Relaxed surfaces of SbCoScMnO6 (R3)

Miller indices refer to the conventional cell with roughly a = 5.3 Å, c = 14.2 Å. A slab's termination, or an adsorbate's site, needn't be the most stable one. Unless it was free, the lattice is the bulk crystal's, which may come from another functional.

A (0001) slab (3 Co, 3 Mn, 18 O, 3 Sb and 3 Sc atoms, net moment 4 μB), relaxed in r2SCAN with the first 10 atoms held:
30
Lattice="5.2812 0 0 -2.6406 4.5737 0 0 0 28.2457" pbc="T T F"
Mn 0 3.049 12.12
O 3.748 0.087 12.774
O 0.842 1.284 12.774
O 3.331 3.203 12.774
Sc 2.641 1.525 13.757
Co 0 0 14.404
O 1.912 0.031 15.153
O 4.298 1.64 15.153
O 1.712 2.902 15.153
Sb 0 3.049 16.125
Mn 0 0 8.078
O 3.501 0.099 8.217
O 0.976 1.493 8.217
O 3.446 2.982 8.217
Sc 0 3.049 9.134
Co 2.641 1.525 9.336
O -0.768 1.555 10.494
O 1.678 3.131 10.494
O -0.91 4.461 10.494
Sb 0 0 11.45
Mn 2.641 1.525 16.778
O 0.708 1.669 17.424
O -1.549 3.126 17.424
O 0.841 4.352 17.424
Sc 0 0 18.587
Co 0 3.049 18.99
O 1.742 0.078 19.749
O 4.342 1.47 19.749
O 1.837 3.026 19.749
Sb 2.641 1.525 20.727

A (11-23) slab (5 Co, 5 Mn, 30 O, 5 Sb and 5 Sc atoms, net moment 8 μB), relaxed in r2SCAN with the first 16 atoms held:
50
Lattice="5.5776 0 0 2.5003 8.799 0 0 0 26.0657" pbc="T T F"
O 4.138 0.319 11.034
Sb 2.332 0.922 11.72
Mn 4.556 6.63 12.047
O 0.747 1.525 12.731
O 2.368 7.131 12.684
Sc 5.093 3.308 12.853
O 1.437 4.314 12.906
O 3.483 2.02 12.97
O 5.187 8.286 13.102
Co 4.801 0.221 13.171
O 4.138 5.073 13.333
Sb 2.332 5.677 14.018
Mn 2.055 2.586 14.346
O 5.445 3.087 14.983
O 6.325 6.28 15.03
Sc 5.093 8.062 15.151
Mn 6.69 6.355 7.787
O 4.763 6.493 8.197
O 2.827 0.801 8.295
O 3.746 3.501 8.43
O 6.476 4.456 8.437
Sc 1.795 2.596 8.464
O 5.833 1.392 8.62
O 2.295 7.533 8.589
Co 3.959 8.413 8.621
Sb 4.722 4.897 9.399
Mn 4.271 1.757 9.478
O 2.433 2.413 10.431
O 3.223 5.524 10.527
O 5.989 5.996 10.645
Sc 7.583 7.331 10.596
O 5.238 3.455 10.725
O 3.941 8.325 10.66
Co 1.68 4.302 10.92
O 4.497 0.289 15.205
O 3.46 6.773 15.284
O 2.679 4.225 15.37
Co 4.825 4.963 15.444
O 1.619 1.008 15.525
Sb 5.399 1.655 16.397
Mn 7.641 7.386 16.677
O 3.755 2.16 17.335
Sc 2.625 3.973 17.349
O 5.557 7.81 17.305
O 4.46 5.031 17.412
Co 2.238 0.872 17.509
O 1.108 2.665 17.543
O 0.339 0.144 17.602
O 1.657 5.714 17.943
Sb 5.447 6.244 18.553

A (11-23) slab (5 Co, 5 Mn, 30 O, 5 Sb and 5 Sc atoms, net moment 8 μB), relaxed in r2SCAN with the first 16 atoms held:
50
Lattice="5.5776 0 0 2.5003 8.799 0 0 0 26.0657" pbc="T T F"
O 4.138 0.319 11.034
Sb 2.332 0.922 11.72
Mn 4.556 6.63 12.047
O 0.747 1.525 12.731
O 2.368 7.131 12.684
Sc 5.093 3.308 12.853
O 1.437 4.314 12.906
O 3.483 2.02 12.97
O 5.187 8.286 13.102
Co 4.801 0.221 13.171
O 4.138 5.073 13.333
Sb 2.332 5.677 14.018
Mn 2.055 2.586 14.346
O 5.445 3.087 14.983
O 6.325 6.28 15.03
Sc 5.093 8.062 15.151
Mn 6.691 6.331 7.764
O 4.754 6.457 8.175
O 2.787 0.8 8.266
O 6.486 4.438 8.444
Sc 1.774 2.546 8.459
O 3.771 3.45 8.463
O 2.279 7.515 8.582
Co 3.981 8.329 8.61
O 5.776 1.407 8.697
Sb 4.738 4.883 9.406
Mn 4.242 1.775 9.519
O 2.462 2.402 10.425
O 3.231 5.516 10.52
O 5.991 6.002 10.637
Sc 7.593 7.334 10.58
O 5.255 3.465 10.748
O 3.942 8.324 10.667
Co 1.689 4.307 10.919
O 4.497 0.289 15.206
O 3.46 6.772 15.285
O 2.679 4.225 15.37
Co 4.825 4.963 15.444
O 1.62 1.009 15.524
Sb 5.4 1.655 16.397
Mn 7.641 7.386 16.675
O 3.757 2.16 17.336
Sc 2.627 3.973 17.349
O 5.559 7.81 17.305
O 4.462 5.03 17.412
Co 2.24 0.872 17.509
O 1.11 2.663 17.544
O 0.339 0.142 17.6
O 1.658 5.714 17.943
Sb 5.449 6.243 18.553

A (01-12) slab (6 Co, 6 Mn, 36 O, 6 Sb and 6 Sc atoms, net moment 10 μB), relaxed in r2SCAN with the first 20 atoms held:
60
Lattice="5.5776 0 0 0 10.5624 0 0 0 24.9633" pbc="T T F"
O 1.437 3.57 11.28
O 4.138 4.439 11.334
O 1.437 8.851 11.28
O 4.138 9.721 11.334
Sb 2.332 0 11.688
Sc 5.093 2.641 11.67
Sb 2.332 5.281 11.688
Sc 5.093 7.922 11.67
O 0.747 0.983 12.336
O 3.483 1.533 12.336
O 0.747 6.264 12.336
O 3.483 6.814 12.336
Co 4.801 0 13.3
Mn 2.055 2.641 13.328
Co 4.801 5.281 13.3
Mn 2.055 7.922 13.328
O 2.686 4.59 13.557
O 2.686 9.872 13.557
O 5.445 3.369 13.684
O 5.445 8.65 13.684
O 0.931 7.043 7.341
O 1.142 1.667 7.49
Sb 4.872 2.483 7.513
O 3.837 6.177 7.523
O 3.957 0.693 7.641
Sc 2.117 0.048 7.987
Sc 1.96 5.418 7.967
Sb 4.85 7.719 8.06
O 0.425 4.229 8.441
O 3.275 8.803 8.486
O 0.433 9.31 8.559
O 3.113 3.738 8.675
Co 1.631 2.708 9.336
Mn 4.449 4.999 9.398
Mn 4.689 0.077 9.508
Co 1.771 7.957 9.514
O 5.225 2.056 9.647
O 5.176 6.975 9.825
O 2.298 0.753 9.888
O 2.345 6.085 9.875
O 4.473 0.927 15.005
O 1.63 1.802 15.102
O 4.548 6.196 15.068
O 1.691 7.15 15.134
Sb 5.384 2.619 15.53
Sc 2.486 10.539 15.509
Sc 2.566 5.275 15.569
Sb 5.425 7.915 15.554
O 3.821 3.591 16.249
O 0.811 9.579 16.248
O 0.951 4.109 16.336
O 3.846 8.944 16.323
Mn 4.879 0.058 16.985
Co 2.284 2.414 16.963
Mn 5.01 5.362 17.142
Co 2.313 7.615 17.084
O 3.19 0.75 17.302
O 0.227 1.674 17.256
O 0.366 7.14 17.314
O 3.178 5.991 17.379

A (01-15) slab (5 Co, 5 Mn, 30 O, 5 Sb and 5 Sc atoms, net moment 8 μB), relaxed in r2SCAN with the first 19 atoms held:
50
Lattice="5.2812 0 0 2.6406 8.9398 0 0 0 26.3913" pbc="T T F"
O 3.748 4.138 11.011
Sc 2.641 5.877 11.099
Mn 2.641 2.422 11.296
O 6.993 7.781 11.57
O 5.972 2.895 11.773
O 4.298 6.705 12.229
Sb 5.281 8.415 12.322
Co 5.281 4.916 12.447
O 3.483 1.258 12.776
O 1.912 5.333 13.069
O 1.108 0.238 13.401
Sc 5.281 1.977 13.488
Mn 2.641 7.462 13.686
O 4.352 3.881 13.959
O 5.972 7.934 14.163
O 1.657 2.806 14.618
Sb 2.641 4.515 14.711
Co 2.641 1.016 14.837
O 3.483 6.298 15.165
O 6.873 5.542 7.515
Sb 2.644 7.357 7.459
O 0.779 0.218 8.145
Co 2.586 4.16 8.149
O 4.479 4.097 8.325
O 6.252 8.013 8.381
Mn 5.288 6.089 8.665
Sc 2.514 0.733 8.833
O 1.731 2.726 9.173
O 3.369 6.776 9.306
O 4.256 1.634 9.867
Sb 5.262 3.334 9.939
Co 2.608 8.802 10.001
O 6.119 5.142 10.354
O 1.893 0.291 10.705
O 4.552 1.406 15.512
O 6.426 5.27 15.837
Sc 5.268 6.982 15.864
Mn 5.288 3.55 15.993
O 1.682 0.038 16.258
O 3.379 3.973 16.511
Sb 5.296 0.665 17.242
O 6.91 7.82 17.211
O 0.768 2.511 17.523
Co 2.722 6.027 17.452
O 4.492 6.774 17.749
Sc 2.562 3.023 18.103
O 3.611 1.201 18.228
Mn 5.225 8.43 18.215
O 2.335 4.899 18.727
O 1.031 0.183 18.847

A (10-17) slab (6 Co, 6 Mn, 36 O, 6 Sb and 6 Sc atoms, net moment 10 μB), relaxed in r2SCAN with the first 24 atoms held:
60
Lattice="5.2812 0 0 -2.6406 11.6491 0 0 0 26.767" pbc="T T F"
Sc 2.641 1.287 11.474
Co 0 2.943 11.492
O -0.929 4.775 11.476
O 0.691 11.005 11.702
O 1.657 5.931 11.982
Sb 0 9.22 12.36
Mn 2.641 10.884 12.362
O 0.842 1.114 12.471
O -0.728 7.405 12.627
O 3.748 2.21 12.951
Sc 0 5.477 13.308
Co 2.641 7.133 13.326
O 1.712 8.965 13.31
O 0.691 3.546 13.536
O -0.983 10.121 13.816
Sb 0 1.761 14.194
Mn 2.641 3.424 14.196
O 3.483 5.303 14.305
O 1.912 11.595 14.461
O 1.108 6.4 14.785
O 1.712 1.506 15.144
Sc 2.641 9.667 15.141
Co 0 11.323 15.159
O 3.331 7.736 15.369
O 4.306 2.303 7.367
O 1.448 2.594 7.915
Sb 0.291 0.896 8.189
Sc 0.025 3.992 8.161
O 1.744 10.155 8.711
Mn 3 2.304 8.842
O 3.508 4.27 8.895
O 0.989 5.33 9.303
O 2.082 0.677 9.517
Co 0.242 10.514 9.743
Sc 2.57 8.752 9.795
O 4.559 1.793 9.883
O 3.302 6.849 9.853
Sb 2.614 5.061 10.471
Mn -0.052 6.614 10.563
O 0.786 8.516 10.653
O 1.948 3.197 10.828
O -1.481 9.766 11.019
O 4.206 2.682 15.581
Sb 2.665 5.95 16.037
O 0.805 9.572 16.135
O 1.914 4.124 16.417
Mn 0.014 7.448 16.478
O -1.535 10.779 16.515
Sc 2.375 2.146 16.946
Co -0.044 3.785 16.878
O -0.909 5.535 16.916
O 3.5 0.464 17.293
O 1.799 6.911 17.512
O 0.587 2.037 17.768
Sb -0.049 10.321 17.839
Mn -0.017 0.203 18.1
O -0.783 8.534 18.15
Co 2.606 8.422 18.345
O 1.737 10.138 18.687
O -1.142 11.358 19.053

A (11-26) slab (6 Co, 6 Mn, 36 O, 6 Sb and 6 Sc atoms, net moment 10 μB), relaxed in r2SCAN with the first 25 atoms held:
60
Lattice="7.6812 0 0 -3.6311 8.3958 0 0 0 25.4958" pbc="T T F"
O 5.107 0.38 10.949
O 2.426 6.294 11.049
Sc 5.514 2.385 11.228
O 3.583 3.116 11.225
Sb 1.693 2.393 11.252
O -2.412 7.136 11.622
O -0.133 1.764 11.658
Co 3.486 8.152 11.713
O -1.411 4.339 11.791
Mn -0.323 8.165 11.751
O 1.476 3.793 12.698
O 2.426 1.311 12.798
Sb -1.938 5.806 13.002
Sc 1.882 5.797 12.977
O -0.048 6.528 12.974
O 5.269 2.153 13.371
O 3.917 5.176 13.407
Mn -0.323 3.182 13.5
Co 3.486 3.169 13.462
O 2.639 7.752 13.54
O -2.155 7.206 14.447
O -1.205 4.724 14.547
Sc 1.882 0.814 14.726
O -0.048 1.545 14.723
Sb 5.743 0.823 14.751
O 1.233 1.898 7.601
Sb 5.384 3.974 7.676
O -0.382 4.65 7.806
Sc 1.437 3.912 7.906
O 4.762 0.393 8.152
Mn -0.536 1.395 8.297
Co 3.076 1.441 8.303
O 3.445 3.383 8.304
O 2.173 5.848 8.4
O 5.105 5.424 9.071
O 6.05 2.84 9.248
Sb 1.654 7.405 9.424
O 3.598 8.102 9.393
Sc -2.198 7.327 9.632
O 1.166 3.723 9.941
Co -0.591 4.77 9.892
Mn 3.288 4.782 9.941
O -0.187 6.785 9.909
O 2.195 0.883 10.068
O 2.644 2.765 15.147
O 3.929 0.174 15.284
O 1.633 5.599 15.274
Co -0.256 6.545 15.338
Mn 3.693 6.661 15.401
O 5.329 2.225 16.249
O 2.962 8.29 16.301
Sb 2.169 4.09 16.476
Sc -1.736 4.274 16.468
O 3.965 4.99 16.482
O 1.87 0.773 16.771
Co 0.067 1.463 16.791
Mn 3.553 1.523 16.827
O 0.321 3.469 16.883
O -0.891 6.031 16.874
O 2.993 2.947 17.844
